Relaxed structures: amorphous Ge30Si20Se31Te19

A learned potential made each cell by melting and quenching, and set its density. DFT then relaxed only the atoms.

A cell of the glass (Ge24Se25Si16Te15), relaxed in r2SCAN-D3:
80
Lattice="13.3846 0 0 0 13.3846 0 0 0 13.3846" pbc="T T T"
Si 9.467 3.357 0.056
Ge 4.195 9.12 0.11
Te 13.016 2.068 0.304
Se 2.753 5.321 0.312
Si 4.961 4.714 0.384
Ge 12.924 5.157 0.351
Se 9.931 8.04 0.58
Ge 5.02 12.616 1.088
Ge 2.521 7.564 1.19
Te 6.618 6.429 1.31
Se 10.89 11.383 1.325
Se 10.684 4.704 1.491
Ge 13.104 12.406 1.525
Te 8.76 1.537 1.599
Te 0.027 7.973 1.559
Se 5.127 2.906 1.737
Se 5.421 10.2 2.121
Se 3.034 13.338 2.428
Ge 11.271 2.343 2.497
Ge 3.208 7.714 3.528
Ge 5.434 6.602 3.702
Ge 5.177 4.113 3.809
Ge 0.303 11.347 3.81
Si 3.965 9.949 3.964
Si 2.623 11.87 4.098
Te 9.519 6.109 4.249
Ge 10.562 13.122 4.508
Se 13.03 0.181 4.792
Te 12.84 3.88 4.928
Se 8.168 9.491 4.93
Se 3.245 3.142 5.038
Ge 12.434 7.374 5.012
Se 6.338 12.735 5.029
Ge 7.378 7.212 5.208
Te 6.991 2.995 5.259
Ge 12.758 9.89 5.615
Te 1.845 7.162 5.67
Se 4.734 9.485 6.119
Si 6.645 10.717 6.078
Se 2.689 12.83 6.207
Se 10.772 11.222 6.285
Ge 1.539 4.532 6.522
Si 4.833 0.052 6.642
Si 4.912 2.424 6.571
Si 9.979 5.722 6.722
Te 9.932 1.362 6.753
Si 11.17 3.614 6.824
Ge 12.224 13.087 7.213
Se 11.631 7.086 7.428
Te 7.64 6.242 7.619
Te 0.748 10.044 7.892
Se 7.344 11.137 8.243
Se 4.336 3.699 8.389
Se 12.569 3.376 8.678
Si 5.683 12.644 8.711
Se 6.806 1.143 9.509
Ge 12.295 11.111 9.509
Ge 2.571 0.495 9.571
Se 9.022 4.07 9.803
Te 9.168 8.491 10.044
Te 3.788 11.455 10.003
Si 5.19 2.676 10.283
Si 11.232 3.885 10.455
Se 5.149 6.527 10.787
Te 0.306 13.2 10.848
Ge 9.434 10.881 11.101
Se 10.118 0.462 11.156
Se 11.883 5.907 11.412
Se 3.587 1.71 11.539
Si 5.953 4.568 11.628
Te 12.996 9.467 11.692
Si 8.295 4.712 11.919
Ge 9.551 6.84 11.954
Si 11.039 2.285 12.129
Ge 7.83 0.537 12.247
Se 7.376 11.496 12.335
Ge 6.3 8.077 12.414
Ge 3.46 11.394 12.745
Ge 0.934 11.496 12.847
Si 10.718 9.981 12.934

A cell of the glass (Ge24Se25Si16Te15), relaxed in r2SCAN-D3:
80
Lattice="13.3846 0 0 0 13.3846 0 0 0 13.3846" pbc="T T T"
Si 8.843 10.274 0.42
Se 12.547 1.171 0.538
Se 12.692 5.037 0.479
Ge 8.306 6.775 0.623
Se 5.579 0.287 0.655
Si 5.464 11.488 1.308
Te 2.983 5.272 1.429
Si 11.873 3.079 1.556
Te 10.138 8.488 1.713
Se 9.695 3.473 1.771
Si 0.721 5.935 2.147
Si 7.601 11.173 2.242
Se 0.293 8.17 2.275
Te 6.176 3.955 2.512
Te 8.983 13.23 2.742
Si 7.322 6.193 2.765
Te 3.401 11.209 2.836
Se 5.771 7.935 2.852
Ge 2.65 8.534 3.571
Se 12.64 2.826 3.693
Se 3.232 2.527 3.886
Ge 6.856 9.774 4.03
Si 0.27 4.794 4.178
Se 5.705 0.057 4.553
Ge 8.941 5.679 4.622
Ge 7.421 3.499 4.786
Ge 7.982 0.928 4.952
Si 2.264 4.11 5.216
Ge 4.945 10.987 5.261
Se 10.537 9.586 5.39
Se 3.524 6.012 5.539
Si 4.432 1.68 5.641
Te 12.187 6.436 5.551
Se 1.641 9.653 5.62
Si 8.336 9.164 5.783
Ge 11.261 11.829 6.028
Se 7.838 7.031 6.466
Se 5.817 3.178 6.621
Ge 0.613 7.913 6.841
Ge 9.03 12.812 6.764
Se 12.993 2.327 7.077
Se 2.963 0.861 7.178
Si 1.836 2.879 7.2
Te 7.324 10.903 7.374
Te 9.59 3.593 7.664
Ge 2.522 6.535 7.69
Ge 10.823 6.237 8.168
Ge 11.701 11.154 8.46
Si 11.802 3.097 8.894
Te 4.024 8.281 9.012
Te 12.735 8.752 8.995
Ge 9.366 0.294 9.104
Te 2.684 4.308 9.058
Ge 6.083 5.953 9.546
Se 12.488 5.115 9.622
Te 13.304 12.795 9.744
Ge 7.9 3.692 9.835
Se 7.481 1.276 10.164
Te 9.553 11.19 10.21
Ge 11.401 1.114 10.258
Te 8.152 7.651 10.373
Te 4.269 2.028 10.954
Se 5.487 11.562 10.974
Si 3.505 7.384 11.374
Ge 1.703 1.469 11.503
Se 1.343 6.738 11.462
Se 9.653 3.933 11.552
Se 5.07 5.797 11.849
Ge 9.917 6.352 12.087
Si 4.398 13.243 12.15
Ge 10.528 0.76 12.627
Ge 1.631 4.514 12.588
Si 10.466 11.669 12.649
Se 2.256 12.788 12.676
Ge 7.295 8.697 12.754
Si 5.333 10.116 12.754
Se 3.322 9.073 12.889
Se 12.518 10.836 13.117
Ge 8.529 2.327 13.239
Ge 12.333 8.353 13.357

A cell of the glass (Ge24Se24Si16Te15), relaxed in r2SCAN-D3:
79
Lattice="13.3243 0 0 0 13.3243 0 0 0 13.3243" pbc="T T T"
Ge 2.666 3.57 0.039
Se 11.154 13.087 0.018
Ge 9.181 6.958 0.412
Se 4.978 12.23 0.558
Se 10.7 4.871 0.684
Si 3.052 11.028 0.708
Ge 6.389 3.32 0.818
Se 1.168 12.258 1.012
Si 9.175 13.21 1.115
Ge 12.545 9.099 1.711
Te 5.035 5.583 1.767
Ge 2.773 1.955 2.032
Ge 10.143 8.692 2.046
Te 8.487 10.831 2.051
Te 0.417 6.816 2.214
Se 2.942 9.67 2.588
Si 11.818 5.313 2.717
Ge 7.145 6.94 2.712
Se 12.482 1.643 2.812
Te 5.258 1.91 2.82
Se 8.829 1.239 2.888
Ge 0.723 10.709 2.85
Ge 5.554 10.022 3.267
Se 8.228 4.935 3.57
Si 13.021 3.628 3.845
Te 2.191 3.663 3.932
Si 10.153 5.957 4.263
Se 9.997 8.237 4.385
Ge 3.313 6.721 4.475
Si 12.085 0.362 4.648
Ge 9.653 13.182 4.746
Si 0.088 11.789 4.97
Ge 8.329 10.957 5.095
Te 5.789 12.027 5.096
Te 5.784 8.04 5.15
Se 1.509 8.283 5.383
Ge 12.633 3.885 6.217
Se 9.585 1.892 6.347
Se 11.914 10.624 6.251
Si 10.807 5.41 6.478
Se 1.82 11.938 6.456
Si 11.906 1.63 6.626
Ge 3.548 5.265 6.571
Te 4.935 2.971 6.763
Ge 5.226 10.083 7.021
Si 0.53 7.393 7.207
Ge 1.186 5.093 7.298
Se 11.559 7.337 7.486
Se 8.93 5.054 7.769
Si 0.269 10.846 7.814
Te 7.797 9.77 7.882
Te 1.852 1.669 8.536
Si 8.907 2.882 8.55
Te 4.153 6.809 8.617
Ge 12.679 0.951 8.803
Ge 6.377 2.136 8.805
Se 0.927 8.954 8.901
Ge 1.347 4.039 9.444
Se 12.919 12.024 9.617
Se 9.394 12.386 9.663
Te 5.208 12.465 9.828
Si 7.439 11.259 9.868
Ge 10.984 2.354 10.029
Si 3.499 4.928 10.114
Si 5.436 3.64 10.509
Ge 12.72 3.989 11.007
Te 7.031 5.372 11.371
Ge 9.875 0.591 11.474
Te 10.757 7.882 11.63
Se 7.165 9.975 11.771
Si 5.129 11.041 11.915
Se 3.175 9.846 12.08
Se 3.013 5.88 12.168
Se 4.703 2.397 12.361
Te 12.714 9.678 12.511
Ge 12.541 5.97 12.575
Se 0.476 2.672 12.737
Ge 5.273 6.952 12.738
Se 7.837 0.686 12.762

A cell of the glass (Ge24Se25Si16Te15), relaxed in r2SCAN-D3:
80
Lattice="13.3846 0 0 0 13.3846 0 0 0 13.3846" pbc="T T T"
Si 3.897 0.742 0.076
Ge 3.883 11.713 0.321
Te 1.291 11.235 0.725
Te 7.866 3.904 0.84
Si 2.901 5.808 1.039
Ge 8.839 11.077 0.964
Se 0.598 5.397 1.084
Se 7.474 7.756 1.351
Ge 0.562 8.047 1.611
Se 3.037 7.966 1.658
Ge 11.237 1.818 1.843
Se 0.542 1.882 1.882
Se 5.139 1.282 1.951
Se 8.513 13.211 2.13
Se 10.481 6.16 2.249
Se 3.921 4.315 2.392
Si 8.128 5.83 2.356
Te 4.989 10.734 2.548
Ge 1.509 13.118 2.535
Te 10.894 10.313 2.666
Ge 8.03 9.593 2.858
Ge 11.328 4.07 3.277
Si 3.554 0.641 3.462
Ge 0.317 5.023 3.518
Si 9.954 12.468 3.71
Se 11.469 0.679 4.15
Se 0.167 7.389 4.142
Si 2.558 4.238 4.196
Se 7.112 5.479 4.35
Si 3.774 11.898 4.434
Te 1.235 11.693 4.73
Ge 2.466 8.203 4.91
Se 2.81 2.114 5.092
Se 6.954 1.366 5.293
Ge 8.376 9.248 5.387
Ge 10.244 4.377 5.539
Ge 8.773 6.461 5.84
Te 3.498 5.817 5.887
Ge 9.059 11.835 5.914
Se 5.997 9.089 6.048
Si 5.158 11.227 6.23
Ge 8.964 2.275 6.368
Si 6.927 12.78 6.51
Te 12.269 4.548 7.11
Se 1.057 8.828 7.095
Si 10.134 0.278 7.329
Te 12.621 0.335 7.683
Ge 1.548 6.333 8.015
Ge 7.646 3.405 8.191
Te 7.583 5.996 8.159
Ge 4.198 10.966 8.438
Se 11.32 9.727 8.494
Te 5.045 3.199 8.613
Si 2.501 9.268 8.828
Ge 6.858 13.068 8.937
Ge 11.073 5.931 9.194
Se 3.56 7.341 9.198
Se 3.186 13.053 9.205
Te 1.813 3.145 9.307
Si 9.075 0.271 9.424
Se 7.856 9.424 9.501
Si 5.015 0.944 9.706
Ge 12.951 1.844 9.809
Si 6.153 10.974 9.875
Si 12.622 8.929 10.231
Si 9.9 10.248 10.217
Se 13.239 6.745 10.255
Ge 11.366 3.687 10.411
Te 8.869 2.594 10.46
Se 1.169 10.135 10.532
Se 9.977 12.366 11.078
Te 0.055 0.226 11.786
Ge 1.475 4.188 11.781
Se 5.535 1.28 11.946
Se 11.044 9.18 11.907
Te 3.905 5.176 12.243
Te 5.404 10.207 12.203
Se 11.545 3.688 12.818
Ge 1.683 1.871 13.005
Ge 9.858 5.459 13.106

A cell of the glass (Ge24Se25Si16Te16), relaxed in r2SCAN-D3:
81
Lattice="13.4536 0 0 0 13.4536 0 0 0 13.4536" pbc="T T T"
Si 11.854 3.598 0.367
Te 12.568 11.2 0.351
Se 3.113 10.659 0.737
Se 5.153 7.422 0.948
Si 3.078 8.366 0.891
Si 6.752 11.34 0.93
Se 12.238 1.416 1.063
Si 10.342 5.891 1.053
Te 9.23 11.611 1.104
Se 5.754 13.379 1.242
Ge 1.334 1.287 1.821
Se 1.905 3.814 1.879
Se 12.195 5.039 2.113
Te 5.851 3.283 2.195
Te 8.667 6.9 2.63
Se 6.045 10.328 2.896
Se 2.209 7.941 2.967
Si 3.683 3.794 3.286
Se 9.367 2.739 3.401
Si 5.591 12.558 3.416
Te 11.653 9.564 3.734
Ge 9.066 10.721 3.657
Ge 2.607 5.859 3.981
Se 3.417 12.481 4.077
Si 7.291 2.521 4.224
Ge 10.995 1.383 4.67
Ge 9.976 7.709 4.766
Ge 7.062 0.218 5.059
Ge 9.459 12.822 5.077
Ge 3.35 2.628 5.374
Se 13.45 12.664 5.438
Te 0.816 3.228 5.747
Te 7.134 4.509 5.793
Si 12.958 10.451 5.79
Se 8.02 8.474 5.891
Se 1.37 9.222 5.983
Ge 3.54 0.268 6.112
Ge 1.204 5.957 6.147
Te 11.114 5.909 6.236
Si 4.905 3.859 6.723
Si 5.771 0.215 7.112
Te 10.659 2.4 7.278
Se 4.862 10.16 7.277
Ge 1.586 12.7 7.303
Ge 10.006 11.96 7.397
Te 3.664 5.873 7.64
Se 11.638 10.165 7.602
Ge 2.405 10.269 8.045
Si 5.606 2.298 8.269
Ge 13.194 3.264 8.298
Ge 8.489 8.34 8.271
Si 10.566 7.001 8.481
Si 6.033 11.704 8.466
Ge 11.299 0.242 8.663
Ge 8.295 10.767 8.72
Ge 0.298 0.809 8.78
Se 3.673 2.005 9.549
Ge 6.616 6.952 9.469
Ge 2.457 4.282 9.565
Se 7.113 3.108 9.718
Se 12.449 7.637 9.707
Se 10.025 5.185 9.811
Se 5.387 12.341 10.615
Se 1.469 11.359 10.748
Se 5.105 8.772 10.787
Ge 0.856 0.198 11.125
Te 10.231 0.725 11.055
Si 11.617 6.084 11.181
Te 8.917 10.496 11.242
Ge 5.373 2.603 11.453
Te 13.245 4.202 11.812
Se 7.577 6.461 11.763
Te 3.81 5.033 11.88
Ge 6.456 10.617 11.955
Si 5.461 6.961 12.188
Te 1.438 7.905 12.492
Ge 12.27 13.447 12.451
Te 2.469 1.282 12.807
Si 1.295 10.417 12.793
Se 10.938 7.428 12.92
Se 9.651 3.992 13.373

A cell of the glass (Ge24Se25Si16Te15), relaxed in r2SCAN-D3:
80
Lattice="13.3846 0 0 0 13.3846 0 0 0 13.3846" pbc="T T T"
Ge 3.871 0.411 0.417
Te 10.352 3.368 0.568
Te 5.361 11.385 1.069
Se 7.239 6.054 1.184
Ge 7.904 8.419 1.193
Se 1.52 10.692 1.468
Si 1.872 3.649 1.729
Se 0.441 7.064 1.799
Te 4.313 2.611 1.946
Ge 2.706 5.963 1.95
Se 10.031 9.105 2.107
Ge 2.055 13.004 2.081
Te 11.419 12.914 2.368
Si 6.332 9.606 2.699
Se 0.132 3.077 3.069
Te 7.23 0.589 3.316
Ge 0.148 0.677 3.321
Si 2.415 10.104 3.462
Se 10.282 5.569 3.705
Te 4.329 8.397 3.663
Si 0.45 7.169 4.066
Ge 8.006 6.49 4.261
Si 9.628 9.73 4.284
Te 3.231 12.298 4.378
Ge 5.26 1.803 4.521
Ge 10.5 11.977 4.582
Se 7.386 10.131 4.659
Te 2.366 5.724 4.803
Se 0.703 9.35 4.806
Ge 9.901 2.563 4.883
Si 11.751 6.596 5.098
Ge 8.906 0.307 5.31
Te 6.354 4.448 5.272
Ge 0.081 0.713 5.833
Si 10.374 8.28 6.058
Se 12.096 12.243 6.341
Si 8.262 3.348 6.544
Se 11.795 2.615 6.68
Se 8.459 7.133 6.772
Ge 11.889 5.077 6.944
Ge 5.097 12.964 7.23
Te 3.157 2.806 7.3
Ge 1.959 0.256 7.588
Te 7.826 12.954 7.643
Ge 9.521 5.086 7.658
Ge 13.287 8.834 7.88
Se 4.587 10.561 7.883
Se 10.873 9.319 8.001
Te 3.285 6.715 8.154
Ge 7.36 2.086 8.459
Se 0.89 10.913 8.851
Ge 4.932 1.535 8.974
Ge 2.1 4.514 8.974
Si 13.193 5.283 8.999
Se 10.817 12.636 9.596
Se 0.885 0.939 9.71
Si 9.65 4.466 10.006
Si 13.058 12.42 10.042
Si 5.041 10.184 10.066
Se 0.012 7.306 10.214
Se 11.924 3.79 10.278
Te 6.745 8.313 10.414
Ge 2.559 7.526 10.51
Ge 8.752 2.234 10.599
Se 5.898 12.176 10.836
Ge 2.885 3.98 11.305
Se 3.167 9.674 11.365
Ge 4.644 2.159 11.469
Se 9.404 6.208 11.499
Si 10.639 11.835 11.73
Se 10.267 9.567 11.854
Se 7.015 3.192 12.16
Si 8.025 9.361 12.307
Se 12.846 12.04 12.316
Se 3.195 6.132 12.357
Si 7.115 11.482 12.646
Ge 12.243 4.865 12.715
Te 0.947 2.843 12.829
Si 8.486 4.813 13.079
Te 8.937 13.092 13.154
